Relaxed surfaces of Hf3TeB2 (P63/mmc)

Miller indices refer to the conventional cell with roughly a = 3.5 Å, c = 18.9 Å. A slab's termination, or an adsorbate's site, needn't be the most stable one. Unless it was free, the lattice is the bulk crystal's, which may come from another functional.

A (0001) slab (8 B, 12 Hf and 4 Te atoms), relaxed in r2SCAN:
24
Lattice="3.5401 0 0 0 6.1317 0 0 0 33.8741" pbc="T T F"
Te 0 0.111 7.483
Hf 1.77 5.177 9.582
Hf 0 1.956 9.696
B 0 4.084 10.717
B 1.77 1.019 10.817
Hf 1.77 3.053 12.208
Hf 0 6.113 12.232
B 0 2.037 13.646
B 1.77 5.095 13.643
Hf 1.77 1.019 14.807
Hf 0 4.071 14.81
Te 1.77 3.054 16.938
Te 0 6.12 16.936
Hf 1.77 1.006 19.064
Hf 0 4.084 19.067
B 0 2.03 20.231
B 1.77 5.103 20.228
Hf 1.77 3.047 21.642
Hf 0 6.119 21.666
B 0 4.085 23.057
B 1.77 1.018 23.157
Hf 1.77 5.022 24.178
Hf 0 2.111 24.292
Te 1.77 3.177 26.391

A (10-13) slab (16 B, 24 Hf and 8 Te atoms), relaxed in r2SCAN with the first 20 atoms held:
48
Lattice="3.5401 0 0 1.7701 20.9959 0 0 0 25.5648" pbc="T T F"
Hf 3.54 9.919 10.69
Hf 3.54 20.193 11.15
Te 3.54 1.556 11.162
B 1.77 18.698 11.558
B 1.77 4.962 11.685
Hf 3.54 16.967 11.851
B 3.54 7.976 12.017
B 1.77 15.236 12.145
Te 1.77 11.382 12.54
Hf 3.54 13.74 12.553
Hf 1.77 3.019 13.012
Hf 3.54 5.797 13.229
Hf 1.77 8.576 13.447
Te 1.77 0.213 13.918
Hf 1.77 18.85 13.906
B 3.54 17.355 14.314
B 3.54 3.619 14.441
Hf 1.77 15.624 14.607
B 1.77 6.633 14.773
B 3.54 13.893 14.901
Hf 1.77 5.743 7.683
Te 1.77 2.9 7.953
Hf 3.54 8.35 7.974
Hf 1.77 10.894 7.953
Hf 3.54 0.53 8.54
B 3.54 20.069 8.804
B 3.54 6.251 8.979
Hf 1.77 18.296 9.237
B 1.77 9.199 9.323
Te 3.54 12.767 9.311
B 3.54 16.645 9.447
Hf 1.77 15.152 9.83
Hf 3.54 4.29 10.265
Hf 1.77 7.096 10.58
Te 3.54 10.013 15.306
Hf 1.77 12.414 15.291
Hf 3.54 1.58 15.814
Hf 1.77 4.549 15.766
Hf 3.54 7.332 16.189
Hf 3.54 17.458 16.645
B 1.77 15.902 16.983
Te 1.77 19.721 16.985
B 1.77 2.664 17.073
B 3.54 3.462 17.089
Hf 3.54 14.253 17.234
B 1.77 12.452 17.636
Hf 3.54 10.978 17.927
Te 1.77 8.508 18.393

A (11-26) slab (28 B, 42 Hf and 14 Te atoms), relaxed in r2SCAN:
84
Lattice="6.1317 0 0 0 21.657 0 0 0 25.7983" pbc="T T F"
Te 3.25 6.15 7.507
Te 6.1 15.969 7.701
Hf 5.983 21.578 7.843
Hf 0.923 18.564 7.878
Hf 2.437 8.737 8.208
B 4.074 1.086 8.352
B 4.967 11.727 8.393
B 5.126 19.592 8.365
B 3.566 10.817 8.712
Hf 0.802 12.791 8.81
Hf 2.145 2.138 8.89
Hf 4.127 17.643 9.227
Hf 3.14 20.754 9.268
Te 0.109 4.276 9.367
Te 3.031 14.941 9.388
Hf 5.161 6.898 9.469
Hf 5.91 9.93 9.46
B 2.092 10.971 9.606
B 1.062 0.395 9.75
B 2.078 18.691 9.797
B 1.046 7.998 9.918
Hf 5.129 1.432 10.351
Hf 4.058 12.288 10.43
Hf 1.01 16.758 10.631
Hf 0.032 19.911 10.671
Hf 2.089 6.067 10.757
Hf 3.096 9.119 10.988
Te 3.117 3.333 11.233
Te 0.049 14.057 11.201
B 5.127 17.78 11.297
B 4.147 21.186 11.372
B 4.129 7.023 11.496
B 5.083 10.401 11.563
Hf 2.106 0.515 11.946
Hf 1.029 11.36 11.976
Hf 4.041 15.863 12.131
Hf 3.092 19.048 12.076
Hf 5.206 5.106 12.327
Hf 0.006 8.258 12.307
B 2.03 16.892 12.763
Te 0.056 2.376 12.899
B 1.081 6.13 12.931
Te 3.057 13.205 12.899
B 1.081 20.28 12.867
B 2.03 9.517 13.036
Hf 0.006 18.151 13.491
Hf 5.206 21.304 13.471
Hf 3.092 7.361 13.723
Hf 4.041 10.547 13.668
Hf 1.029 15.049 13.822
Hf 2.106 4.237 13.852
B 5.083 16.008 14.235
B 4.129 19.386 14.302
B 4.147 5.223 14.426
B 5.127 8.629 14.501
Te 3.117 1.42 14.566
Te 0.049 12.352 14.598
Hf 3.096 17.29 14.81
Hf 2.089 20.343 15.041
Hf 0.032 6.498 15.127
Hf 1.01 9.651 15.167
Hf 5.129 3.32 15.447
Hf 4.058 14.122 15.368
B 1.046 18.411 15.881
B 1.062 4.357 16.049
B 2.078 7.719 16.001
B 2.092 15.438 16.192
Hf 5.91 16.479 16.338
Hf 5.161 19.511 16.33
Te 0.109 0.476 16.431
Te 3.031 11.468 16.41
Hf 3.14 5.656 16.53
Hf 4.127 8.766 16.572
Hf 2.145 2.614 16.908
Hf 0.802 13.618 16.988
B 3.566 15.592 17.086
B 4.074 3.666 17.446
B 5.126 6.817 17.434
B 4.967 14.683 17.405
Hf 2.437 17.673 17.591
Hf 0.923 7.846 17.92
Hf 5.983 4.831 17.955
Te 6.1 10.44 18.098
Te 3.25 20.259 18.292

A (21-30) slab (36 B, 54 Hf and 18 Te atoms), relaxed in r2SCAN:
108
Lattice="9.3663 0 0 0 18.8741 0 0 0 25.8153" pbc="T T F"
Te 5.962 7.029 7.016
Te 5.825 14.161 7.611
B 1.89 10.52 7.798
B 1.93 17.696 7.786
Hf 3.762 11.867 8.045
Hf 3.8 16.361 8.06
B 0.498 18.511 8.206
B 0.465 9.698 8.263
Hf 8.605 1.632 8.641
Hf 8.401 7.659 8.609
Hf 6.025 9.396 8.563
B 8.253 10.159 8.589
B 8.282 18.097 8.58
Hf 6.025 18.87 8.611
Te 2.966 4.632 8.856
Hf 0.612 11.863 9.116
Te 2.498 14.116 9.134
Hf 0.641 16.374 9.107
Hf 2.618 9.426 9.679
Hf 2.633 18.832 9.666
Hf 4.854 6.76 9.827
B 4.643 10.832 9.808
B 4.67 17.442 9.811
Hf 4.733 2.597 9.917
Te 8.78 4.705 9.884
Hf 6.672 16.288 10.15
B 6.77 1.467 10.175
Hf 6.648 11.964 10.168
B 6.779 8.007 10.267
Te 8.614 14.128 10.364
Hf 8.712 9.45 10.903
Hf 8.7 18.808 10.901
Hf 1.366 2.631 10.987
Hf 1.393 6.743 10.993
B 1.319 10.859 11.072
B 1.324 17.404 11.065
B 3.368 1.468 11.336
B 3.402 7.877 11.281
Hf 3.31 12.045 11.36
Hf 3.322 16.216 11.363
Te 5.473 4.696 11.657
Te 5.332 14.129 11.654
Hf 5.374 9.403 11.765
Hf 5.389 18.852 11.774
Hf 7.472 2.625 12.106
Hf 7.482 6.767 12.095
B 7.323 10.907 12.148
B 7.322 17.348 12.148
Hf 9.321 12.059 12.525
Hf 9.328 16.192 12.507
B 0.076 1.453 12.551
B 0.088 7.928 12.551
Te 2.068 4.687 12.866
Hf 2.032 9.409 12.901
Te 1.996 14.13 12.936
Hf 2.032 18.846 12.901
Hf 4.103 2.626 13.295
Hf 4.11 6.758 13.277
B 3.976 10.89 13.251
B 3.988 17.365 13.251
B 6.109 1.469 13.654
B 6.108 7.91 13.654
Hf 5.949 12.05 13.707
Hf 5.959 16.193 13.696
Hf 8.057 9.414 14.037
Hf 8.041 18.839 14.028
Te 8.099 4.689 14.148
Te 7.958 14.121 14.145
Hf 0.742 2.601 14.439
Hf 0.754 6.772 14.442
B 0.662 10.94 14.521
B 0.696 17.35 14.466
B 2.74 1.413 14.737
B 2.745 7.958 14.73
Hf 2.671 12.075 14.809
Hf 2.698 16.187 14.815
Hf 4.731 0.01 14.901
Hf 4.718 9.368 14.899
Te 4.816 4.689 15.438
B 6.651 10.81 15.535
Hf 6.783 6.854 15.634
B 6.661 17.351 15.627
Hf 6.758 2.53 15.652
Te 4.651 14.113 15.918
Hf 8.698 16.22 15.885
B 8.76 1.375 15.991
B 8.787 7.985 15.994
Hf 8.576 12.057 15.975
Hf 1.446 9.392 16.123
Hf 1.431 18.86 16.136
Hf 3.423 2.443 16.695
Te 1.566 4.702 16.668
Hf 3.452 6.954 16.686
Te 1.098 14.185 16.945
B 5.149 0.72 17.222
B 5.177 8.658 17.213
Hf 7.405 9.421 17.239
Hf 5.029 11.159 17.193
Hf 4.825 17.186 17.161
Hf 7.406 18.822 17.191
B 3.599 9.119 17.539
B 3.566 0.307 17.596
Hf 0.264 2.457 17.742
Hf 0.302 6.951 17.757
B 2.134 1.121 18.016
B 2.174 8.297 18.004
Te 7.605 4.657 18.191
Te 7.469 11.788 18.786
